Relaxed structures from a DFT study of a free-standing (110) film of 5 cation layers cut from rock salt (Fm-3m) GaN; bare

They can include metastable forms, forms that only their symmetry keeps from distorting, and reference structures, such as a clean host or a free molecule. Many lattices were held, and may come from another functional. Learned potentials proposed many of the starting structures, and made any amorphous part.

A film (5 Ga and 5 N atoms), relaxed in r2SCAN+rVV10:
10
Lattice="2.9824 0 0 0 4.2178 0 0 0 19.8" pbc="T T F"
Ga 1.494 2.104 6.996
N 1.502 4.212 7.007
Ga 0.009 4.213 8.331
N 2.98 2.103 8.375
Ga 1.489 2.104 9.9
N 1.457 4.212 9.901
N 2.977 2.103 11.426
Ga 0.006 4.213 11.468
Ga 1.491 2.104 12.804
N 1.499 4.212 12.793

A film (5 Ga and 5 N atoms), relaxed in r2SCAN+rVV10:
10
Lattice="2.9824 0 0 0 4.2178 0 0 0 20.5" pbc="T T F"
N 1.918 0.368 6.991
Ga 0.427 1.385 7.227
N 0.43 2.551 8.741
Ga 1.921 3.699 8.728
N 1.908 0.397 10.424
Ga 0.417 1.599 10.397
N 2.869 2.232 12.188
Ga 2.609 4.155 12.275
Ga 1.319 2.08 13.425
N 1.153 0.073 13.509
